Relaxed surfaces of IrAu4Pd11Sb3Sn13 (P3m1)

Miller indices refer to the conventional cell with roughly a = 8.2 Å, c = 11.0 Å. A slab's termination, or an adsorbate's site, needn't be the most stable one. Unless it was free, the lattice is the bulk crystal's, which may come from another functional.

A (10-10) slab (8 Au, 2 Ir, 22 Pd, 6 Sb and 26 Sn atoms), relaxed in LDA with the first 24 atoms held:
64
Lattice="8.1654 0 0 0 10.996 0 0 0 27.4142" pbc="T T F"
Pd 0 8.245 11.881
Ir 4.083 0.027 11.966
Pd 0 2.743 11.983
Pd 4.083 2.85 11.966
Pd 0 5.499 11.991
Au 4.083 5.51 11.966
Pd 4.083 8.18 11.966
Au 0 10.982 11.994
Sb 2.12 1.441 13.099
Sb 6.046 1.441 13.099
Sn 1.975 6.91 13.183
Sn 6.191 6.91 13.183
Sn 4.083 9.584 14.231
Sn 0 4.146 14.323
Sn 0 9.447 14.323
Sn 4.083 4.121 14.409
Pd 2.026 2.743 15.492
Pd 6.139 2.743 15.492
Pd 2.019 5.499 15.489
Pd 6.146 5.499 15.489
Pd 2.115 8.245 15.544
Pd 6.051 8.245 15.544
Au 2.017 10.982 15.487
Au 6.149 10.982 15.487
Sn 4.083 9.372 7.276
Sn 0 9.52 7.276
Sn 0 4.096 7.559
Sn 4.083 4.17 7.552
Au 2.057 10.987 8.39
Au 6.109 10.987 8.39
Pd 2.077 2.739 8.537
Pd 6.089 2.739 8.537
Pd 2.032 5.497 8.532
Pd 6.134 5.497 8.532
Pd 1.99 8.269 8.533
Pd 6.175 8.269 8.533
Sn 0 1.396 9.544
Sn 4.083 6.927 9.495
Sb 4.083 1.343 9.626
Sn 0 6.854 9.59
Sn 1.965 4.127 10.806
Sn 6.2 4.127 10.806
Sn 2.119 9.577 10.843
Sn 6.047 9.577 10.843
Sn 4.083 6.779 16.594
Sn 0 6.939 16.559
Sb 0 1.481 16.745
Sn 4.083 1.47 16.683
Sn 2.113 4.023 17.879
Sn 6.052 4.023 17.879
Sn 1.977 9.618 17.944
Sn 6.189 9.618 17.944
Pd 4.083 8.238 18.787
Ir 0 0.09 18.893
Au 0 5.488 18.912
Pd 4.083 5.475 18.898
Pd 0 2.824 19.033
Pd 0 8.214 18.977
Pd 4.083 2.66 19.057
Au 4.083 10.95 19.055
Sn 2.113 6.905 19.952
Sn 6.052 6.905 19.952
Sb 1.928 1.334 20.14
Sb 6.237 1.334 20.14

A (10-10) slab (8 Au, 2 Ir, 22 Pd, 6 Sb and 26 Sn atoms), relaxed in LDA with the first 24 atoms held:
64
Lattice="8.1654 0 0 0 10.996 0 0 0 27.4178" pbc="T T F"
Pd 2.026 2.743 11.909
Pd 6.139 2.743 11.909
Pd 2.019 5.499 11.905
Pd 6.146 5.499 11.905
Au 2.017 10.982 11.903
Au 6.149 10.982 11.903
Pd 2.115 8.245 11.96
Pd 6.051 8.245 11.96
Sn 0 6.91 13.019
Sn 4.083 1.455 13.096
Sn 4.083 6.796 13.096
Sb 0 1.441 13.186
Sn 2.116 4.121 14.231
Sn 6.049 4.121 14.231
Sn 1.962 9.584 14.32
Sn 6.203 9.584 14.32
Pd 4.083 8.245 15.368
Ir 0 0.027 15.453
Pd 4.083 2.743 15.471
Pd 0 2.85 15.453
Au 0 5.51 15.453
Pd 4.083 5.499 15.479
Pd 0 8.18 15.453
Au 4.083 10.982 15.482
Sn 1.966 4.145 7.336
Sn 6.199 4.145 7.336
Sn 2.127 9.665 7.401
Sn 6.038 9.665 7.401
Pd 0 8.309 8.341
Pd 4.083 2.855 8.36
Au 0 0.049 8.468
Pd 0 2.771 8.509
Pd 0 5.517 8.473
Au 4.083 5.543 8.458
Pd 4.083 8.195 8.453
Ir 4.083 10.984 8.542
Sb 2.135 1.488 9.45
Sb 6.03 1.488 9.45
Sn 1.963 6.931 9.562
Sn 6.202 6.931 9.562
Sn 4.083 9.555 10.709
Sn 4.083 4.092 10.835
Sn 0 4.178 10.768
Sn 0 9.433 10.76
Sb 1.957 1.433 16.579
Sb 6.208 1.433 16.579
Sn 2.106 6.913 16.602
Sn 6.06 6.913 16.602
Sn 4.083 4.092 17.841
Sn 0 9.731 17.804
Sn 0 4.062 17.935
Sn 4.083 9.515 17.85
Pd 2.076 5.497 18.849
Pd 6.09 5.497 18.849
Pd 2.067 2.706 18.896
Pd 6.099 2.706 18.896
Pd 1.963 8.258 18.896
Pd 6.203 8.258 18.896
Au 2.127 10.982 19.062
Au 6.038 10.982 19.062
Sn 0 6.778 19.817
Sn 4.083 6.923 19.836
Sn 0 1.496 20.118
Sb 4.083 1.583 20.203

A (01-11) slab (8 Au, 2 Ir, 22 Pd, 6 Sb and 26 Sn atoms), relaxed in LDA with the first 28 atoms held:
64
Lattice="8.1654 0 0 -4.0827 13.0735 0 0 0 26.2154" pbc="T T F"
Sn 2.12 2.025 11.436
Sn 6.045 2.025 11.436
Sn 0 8.587 11.365
Sn 4.083 8.613 11.451
Ir 4.083 3.848 11.61
Pd -2.019 10.355 11.614
Pd 2.019 10.355 11.614
Au 0 3.829 11.656
Sb 2.12 5.65 11.798
Sb 6.046 5.65 11.798
Sn 0 12.145 11.788
Sn 4.083 12.091 11.914
Pd 0 1.465 13.042
Pd 4.083 1.456 13.148
Pd -2.026 8.039 13.108
Pd 2.026 8.039 13.108
Sn 4.083 3.863 14.294
Sn -2.116 10.456 14.316
Sn 2.116 10.456 14.316
Sn 0 3.797 14.445
Au 2.017 5.718 14.594
Au 6.149 5.718 14.594
Au 0 12.284 14.592
Pd 4.083 12.289 14.62
Sn 4.083 7.599 14.803
Sn 1.975 1.046 14.859
Sn 6.191 1.046 14.859
Sb 0 7.636 14.886
Pd 4.071 10.918 7.607
Pd 2.116 4.477 7.696
Sn 4.122 0.044 8.447
Sn -0.005 0.233 8.363
Sn -1.929 6.736 8.439
Sn 1.922 6.892 8.391
Au 2.058 1.962 8.679
Au 6.152 1.984 8.655
Au 4.1 8.525 8.712
Sn -0.106 3.849 8.779
Pd -0.02 8.59 8.77
Sn -1.929 10.344 8.908
Sn 1.888 10.383 8.89
Sb 4.174 3.708 8.974
Pd 4.064 6.17 10.012
Pd 0.006 6.169 10.219
Pd -2.096 12.724 10.162
Pd 2.108 12.734 10.226
Pd 0.126 10.042 15.996
Pd 2.027 3.423 16.098
Pd 6.138 3.428 16.103
Pd 3.955 9.968 16.151
Pd 4.086 5.197 16.616
Pd -2.032 11.556 16.719
Ir 0.002 7.728 17.438
Sn 3.835 12.43 17.375
Pd 1.968 1.047 17.514
Pd 6.11 1.13 17.55
Sn 1.718 5.795 17.538
Sn -1.737 5.812 17.554
Au 3.928 7.65 17.638
Sn 0.257 12.342 17.567
Sn 4.026 2.719 17.741
Sn 0.006 2.866 17.772
Sb 1.893 9.511 17.923
Sb -2.027 9.241 17.951

A (10-11) slab (8 Au, 2 Ir, 22 Pd, 6 Sb and 26 Sn atoms), relaxed in LDA with the first 28 atoms held:
64
Lattice="8.1654 0 0 4.0827 13.0735 0 0 0 26.1894" pbc="T T F"
Sn 1.967 0.302 11.329
Sn 6.199 0.302 11.329
Sn 4.083 6.671 11.272
Sn 8.165 6.836 11.269
Pd 1.968 4.999 11.649
Pd 6.197 4.999 11.649
Pd 4.083 11.546 11.626
Pd 8.165 11.645 11.669
Sn 8.165 3.166 11.82
Sn 4.083 3.304 11.817
Sb 6.202 9.848 11.86
Sb 10.128 9.848 11.86
Au 4.083 0.809 13.108
Pd 8.165 0.786 13.123
Au 6.099 7.332 13.082
Au 10.232 7.332 13.082
Sn 2.12 4.849 14.359
Sn 6.045 4.849 14.359
Sn 8.165 11.393 14.412
Sn 4.083 11.461 14.353
Pd 8.165 3.156 14.516
Pd 4.083 3.055 14.552
Pd 6.109 9.648 14.577
Pd 10.222 9.648 14.577
Sn 1.975 1.329 14.889
Sn 6.191 1.329 14.889
Sb 4.083 7.862 14.948
Sn 8.165 7.922 14.88
Pd 4.079 4.393 7.601
Au 8.163 4.32 7.724
Sn 8.166 1.831 8.438
Sn 6.189 8.679 8.432
Sn 10.139 8.678 8.432
Sn 4.083 2.009 8.481
Pd 8.162 6.883 8.647
Pd 4.08 7.005 8.616
Pd 2.09 0.217 8.739
Pd 6.075 0.217 8.739
Sn 4.082 11.682 8.866
Sn 2.126 5.238 8.997
Sn 6.033 5.237 8.996
Sb 8.165 11.636 8.972
Pd 2.034 2.698 10.099
Pd 6.133 2.698 10.099
Ir 8.165 9.275 10.119
Au 4.082 9.237 10.164
Au 8.165 5.394 16.119
Ir 4.083 5.479 16.074
Pd 6.078 11.974 16.074
Pd 10.253 11.974 16.074
Sn 8.166 2.741 17.172
Sn 4.084 3.046 17.217
Sn 6.188 9.579 17.286
Sn 10.148 9.58 17.286
Pd 8.168 7.831 17.474
Pd 2.176 1.189 17.558
Pd 5.99 1.189 17.558
Pd 4.085 7.98 17.557
Sn 8.165 12.377 17.702
Sn 4.083 12.637 17.747
Sb 2.14 6.164 17.831
Sb 6.026 6.164 17.833
Au 1.952 3.696 18.688
Au 6.214 3.695 18.689

A (11-20) slab (12 Au, 3 Ir, 33 Pd, 9 Sb and 39 Sn atoms), relaxed in LDA:
96
Lattice="10.996 0 0 0 14.1429 0 0 0 26.7263" pbc="T T F"
Sb 1.208 8.114 7.291
Au 10.987 10.526 7.348
Sn 6.901 8.338 7.374
Sn 9.573 12.856 7.365
Pd 2.733 10.282 7.522
Pd 5.524 10.551 7.502
Pd 8.267 10.581 7.49
Sn 4.014 12.656 7.561
Sb 1.431 4.876 9.156
Pd 2.834 7.184 9.196
Sn 1.459 11.846 9.224
Au 10.992 0.083 9.272
Sn 9.246 2.431 9.286
Pd 8.239 7.042 9.266
Pd 5.483 14.073 9.322
Pd 8.276 14.095 9.343
Pd 2.75 0.02 9.351
Sn 4.17 2.267 9.415
Sn 7.101 4.609 9.379
Au 5.542 6.967 9.353
Ir 0.068 7.1 9.405
Sn 9.561 9.297 9.357
Sn 4.23 9.406 9.438
Sn 6.899 11.818 9.361
Au 10.966 3.566 11.096
Sn 6.873 1.286 11.186
Sn 9.557 5.906 11.241
Sb 1.429 1.184 11.335
Pd 2.702 3.579 11.298
Pd 5.479 3.621 11.259
Sn 4.015 5.898 11.317
Sb 1.466 8.217 11.259
Pd 2.755 10.638 11.34
Au 0.017 10.663 11.271
Sn 4.133 12.94 11.316
Sn 6.968 8.301 11.398
Pd 5.532 10.626 11.408
Pd 8.285 10.67 11.375
Sn 9.576 13.064 11.451
Pd 8.238 3.583 11.69
Ir 0.083 0.037 13.363
Pd 2.83 0.032 13.363
Au 5.521 0.105 13.363
Pd 8.188 0.177 13.363
Sn 9.816 2.318 13.363
Sn 4.101 2.508 13.363
Sn 1.375 4.69 13.363
Sn 6.631 4.832 13.363
Pd 8.251 6.985 13.363
Pd 2.735 7.062 13.363
Au 10.98 7.073 13.363
Pd 5.458 7.186 13.363
Sn 9.593 9.434 13.363
Sn 4.103 9.464 13.363
Sn 6.936 11.85 13.363
Sb 1.418 11.874 13.363
Pd 8.238 3.583 15.037
Sn 6.968 8.301 15.329
Pd 5.532 10.626 15.318
Sn 9.576 13.064 15.275
Sb 1.429 1.184 15.392
Pd 2.702 3.579 15.428
Sn 4.015 5.898 15.409
Pd 2.755 10.638 15.386
Pd 8.285 10.67 15.351
Sn 4.133 12.94 15.41
Sn 6.873 1.286 15.54
Pd 5.479 3.621 15.467
Sn 9.557 5.906 15.485
Sb 1.466 8.217 15.467
Au 0.017 10.663 15.456
Au 10.966 3.566 15.631
Sn 4.17 2.267 17.311
Sn 7.101 4.609 17.347
Ir 0.068 7.1 17.321
Sn 4.23 9.406 17.288
Pd 2.75 0.02 17.376
Sn 9.246 2.431 17.44
Au 5.542 6.967 17.374
Sn 9.561 9.297 17.37
Sn 6.899 11.818 17.366
Pd 5.483 14.073 17.405
Pd 8.276 14.095 17.384
Au 10.992 0.083 17.455
Pd 8.239 7.042 17.46
Pd 2.834 7.184 17.53
Sn 1.459 11.846 17.502
Sb 1.431 4.876 17.57
Pd 2.733 10.282 19.205
Pd 5.524 10.551 19.225
Pd 8.267 10.581 19.237
Sn 4.014 12.656 19.165
Sb 1.208 8.114 19.435
Sn 6.901 8.338 19.353
Au 10.987 10.526 19.378
Sn 9.573 12.856 19.361
